Relaxed surfaces of In7AlAs8 (F-43m)

Miller indices refer to the conventional cell with roughly a = 12.3 Å. A slab's termination, or an adsorbate's site, needn't be the most stable one. Unless it was free, the lattice is the bulk crystal's, which may come from another functional.

A (110) slab (3 Al, 24 As and 21 In atoms), relaxed in r2SCAN+rVV10 with the first 16 atoms held:
48
Lattice="8.4434 0 0 0 11.9408 0 0 0 24.9836" pbc="T T F"
As 4.222 1.429 11.392
As 0 1.493 11.48
In 2.118 2.985 11.488
In 6.325 2.985 11.488
As 4.222 7.463 11.482
In 2.104 8.956 11.474
In 6.34 8.956 11.474
As 0 7.4 11.57
In 0 0 13.592
In 4.222 0.01 13.592
As 2.022 4.541 13.592
As 6.422 4.541 13.592
Al 0 5.97 13.592
In 4.222 5.96 13.592
As 2.111 10.448 13.592
As 6.332 10.448 13.592
As 0 1.256 6.857
As 4.222 7.294 6.867
As 0 7.353 6.94
As 4.222 1.118 7.108
In 2.143 8.636 7.633
In 6.3 8.636 7.633
In 2.111 2.523 7.661
In 6.333 2.523 7.661
In 0 0.068 9.236
In 4.222 6.056 9.218
Al 4.222 0.039 9.317
As 2.111 4.505 9.33
As 6.333 4.505 9.33
In 0 6.061 9.259
As 2.199 10.557 9.382
As 6.245 10.557 9.382
As 0 7.424 15.605
As 0 1.544 15.717
As 4.222 7.465 15.741
As 4.222 1.498 15.776
In 2.109 3.081 15.839
In 6.334 3.081 15.839
In 2.11 9.004 15.813
In 6.333 9.004 15.813
Al 4.222 11.551 17.314
In 0 5.571 17.44
In 4.222 5.567 17.504
In 0 11.564 17.455
As 2.234 10.36 18.09
As 6.209 10.36 18.09
As 2.101 4.268 18.22
As 6.342 4.268 18.22

A (100) slab (2 Al, 16 As and 14 In atoms), relaxed in r2SCAN+rVV10:
32
Lattice="8.4434 0 0 0 8.4434 0 0 0 26.2808" pbc="T T F"
As 8.121 2.115 8.344
In 2.161 2.211 8.262
In 6.282 6.232 8.262
As 0.322 6.328 8.344
As 4.614 2.25 8.638
As 3.83 6.193 8.638
In 0 0 9.992
In 0 4.222 10.017
In 4.222 0 10.121
Al 4.222 4.222 10.167
As 2.073 0.022 11.618
As 2.166 4.195 11.556
As 6.277 4.249 11.556
As 6.371 8.421 11.618
In 6.349 2.13 13.106
In 2.095 6.313 13.106
In 2.092 2.127 13.175
In 6.352 6.317 13.175
As 4.244 2.149 14.663
As 8.416 2.056 14.725
As 4.2 6.294 14.663
As 0.027 6.388 14.725
Al 0 0 16.114
In 4.222 0 16.16
In 0 4.222 16.263
In 4.222 4.222 16.289
As 1.971 0.392 17.643
As 6.472 8.051 17.643
As 2.107 3.899 17.936
As 6.337 4.544 17.936
In 6.433 2.061 18.019
In 2.011 6.383 18.019

A (210) slab (4 Al, 32 As and 28 In atoms), relaxed in r2SCAN+rVV10 with the first 20 atoms held:
64
Lattice="11.9408 0 0 -5.9704 13.3503 0 0 0 25.0209" pbc="T T F"
As 4.541 11.319 11.091
As 7.4 4.588 11.204
As 1.493 4.673 11.175
As -1.493 11.348 11.176
In 0 2.67 11.843
Al 5.97 2.67 11.843
In -2.985 9.336 11.839
In 2.985 9.354 11.848
As 1.493 0.667 12.511
As 7.4 0.752 12.482
As 4.477 7.342 12.51
As -1.429 7.371 12.595
In 2.985 5.336 13.187
In 8.956 5.345 13.169
In 0.01 12.015 13.178
In 5.96 12.015 13.178
As -1.493 3.338 13.846
As 4.541 3.309 13.761
As -4.477 10.013 13.845
As 1.429 9.928 13.874
In 11.467 0.298 7.095
In 5.599 0.365 7.263
As -2.243 10.86 7.309
As 4.023 10.765 7.417
As 4.68 6.05 8.113
As -1.395 6.113 8.17
As 2.116 12.297 8.161
In 3.414 8.337 8.294
In -2.67 8.418 8.266
As -4.093 12.246 8.328
In -0.015 10.84 9.063
Al 5.961 10.776 9.178
In 3.429 4.215 9.479
In 9.33 4.187 9.462
As 10.661 1.945 9.593
As 4.762 1.974 9.761
As 1.359 8.709 9.808
As 7.247 8.764 9.84
In 8.992 0.048 10.441
In -0.085 6.644 10.425
In 5.91 6.615 10.415
In 3.019 0.059 10.457
Al 0.08 7.985 14.487
In 2.891 1.395 14.639
In 8.857 1.389 14.592
In 5.96 8.028 14.64
As -1.643 12.63 15.194
As 4.295 12.654 15.18
As 1.604 6.171 15.311
As 7.631 6.029 15.411
In 6.414 3.686 15.579
In 0.216 3.93 15.777
In 2.981 10.461 15.929
In -3.085 10.555 15.986
As -1.036 8.887 16.564
Al -5.74 13.049 16.579
As 1.46 1.833 16.844
In -1.81 6.074 16.826
In 0.381 12.838 16.774
As 7.639 1.816 16.937
As 5.081 9.124 16.931
As 0.765 10.302 17.69
As 6.758 10.896 17.663
In 2.519 7.672 17.853

A (210) slab (4 Al, 32 As and 28 In atoms), relaxed in r2SCAN+rVV10 with the first 24 atoms held:
64
Lattice="11.9408 0 0 -5.9704 13.3503 0 0 0 24.9357" pbc="T T F"
As 4.541 8.649 11.006
As 7.4 1.918 11.119
As 1.493 2.003 11.09
As -1.493 8.678 11.091
In 0 0 11.758
Al 5.97 0 11.758
In 2.985 6.684 11.762
In 8.956 6.666 11.753
As 4.477 4.672 12.425
As -4.477 11.347 12.426
As 1.429 11.432 12.397
As -1.429 4.701 12.51
In 2.985 2.666 13.102
In 8.956 2.675 13.084
In 0.01 9.345 13.093
In 5.96 9.345 13.093
As 4.541 0.639 13.676
As 10.448 0.668 13.761
As 1.429 7.258 13.789
As 7.463 7.343 13.76
Al 0 5.34 14.428
In 5.97 5.34 14.428
In -2.985 12.024 14.432
In 2.985 12.006 14.423
In 5.455 11.286 6.973
As 3.923 8.299 7.226
As 4.755 3.469 8.005
As -1.376 3.146 8.096
In 3.529 5.816 8.119
As -4.347 9.83 8.073
As 2.023 9.772 8.085
In 1.031 12.667 8.223
In 8.793 4.846 8.53
Al 5.833 8.466 8.937
In 9.169 1.209 9.281
In 3.436 1.653 9.366
In 0.437 8.252 9.439
As 4.79 12.547 9.53
As 1.46 5.901 9.671
As 7.162 6.3 9.734
As -1.316 12.676 9.737
In -3.154 10.658 10.229
In -0.123 3.93 10.378
In 5.914 3.995 10.355
In 3.082 10.744 10.424
As 4.262 9.877 15.105
As 1.426 3.411 15.172
As 7.537 3.431 15.163
As -1.377 10.038 15.243
In 6.495 1.059 15.442
In -3.057 8.087 15.842
In 0.03 1.138 15.867
In 2.957 7.618 15.917
As -1.224 6.119 16.4
Al 6.226 10.365 16.427
As -4.42 12.429 16.621
In 9.639 3.662 16.786
As 5.15 6.371 16.795
As 2.171 13.004 16.862
In 0.748 9.898 17.115
As 6.776 8.213 17.492
As 0.719 7.055 17.635
As 9.939 1.247 17.689
In 2.541 4.62 17.682

A (110) slab (5 Al, 40 As and 35 In atoms), relaxed in r2SCAN+rVV10 with the first 32 atoms held:
80
Lattice="8.4434 0 0 0 11.9408 0 0 0 33.427" pbc="T T F"
In 0 0 13.592
In 4.222 0.01 13.592
As 2.022 4.541 13.592
As 6.422 4.541 13.592
Al 0 5.97 13.592
In 4.222 5.96 13.592
As 2.111 10.448 13.592
As 6.332 10.448 13.592
As 0 7.4 15.613
As 0 1.493 15.703
In 2.118 2.985 15.696
In 6.325 2.985 15.696
As 4.222 7.463 15.702
In 2.104 8.956 15.71
In 6.34 8.956 15.71
As 4.222 1.429 15.792
Al 4.222 0 17.814
As 2.11 4.477 17.814
As 6.333 4.477 17.814
In 0 5.981 17.814
In 4.222 5.97 17.814
As 2.2 10.511 17.814
As 6.243 10.511 17.814
In 0 11.931 17.814
As 4.222 1.429 19.835
As 0 1.493 19.924
In 2.118 2.985 19.932
In 6.325 2.985 19.932
As 4.222 7.463 19.925
In 2.104 8.956 19.917
In 6.34 8.956 19.917
As 0 7.4 20.014
As 0 1.187 6.803
As 4.222 7.311 6.788
As 0 7.37 6.895
As 4.222 1.05 7.096
In 2.105 2.454 7.622
In 6.339 2.454 7.622
In 2.151 8.632 7.615
In 6.293 8.632 7.615
In 4.222 6.006 9.098
In 0 0.005 9.186
In 0 6.025 9.174
Al 4.222 0.014 9.327
As 2.107 4.469 9.255
As 6.336 4.469 9.255
As 2.205 10.52 9.398
As 6.238 10.52 9.398
As 4.222 1.441 11.377
As 0 1.462 11.402
As 4.222 7.379 11.376
In 2.105 3.01 11.454
In 6.338 3.01 11.454
As 0 7.326 11.514
In 2.103 8.908 11.49
In 6.341 8.908 11.49
Al 0 5.956 22.032
In 4.222 11.934 22.03
As 2.019 4.505 22.102
As 6.424 4.505 22.102
In 4.222 5.954 22.051
As 2.11 10.4 22.104
As 6.334 10.4 22.104
In 0 11.939 22.056
As 0 7.389 24.069
As 0 1.514 24.201
As 4.222 1.459 24.238
As 4.222 7.43 24.224
In 2.113 3.041 24.343
In 6.33 3.041 24.343
In 2.109 8.961 24.322
In 6.335 8.961 24.322
Al 4.222 11.515 25.786
In 0 5.535 25.906
In 0 11.523 25.926
In 4.222 5.531 25.985
As 2.236 10.335 26.586
As 6.207 10.335 26.586
As 2.099 4.241 26.714
As 6.345 4.241 26.714
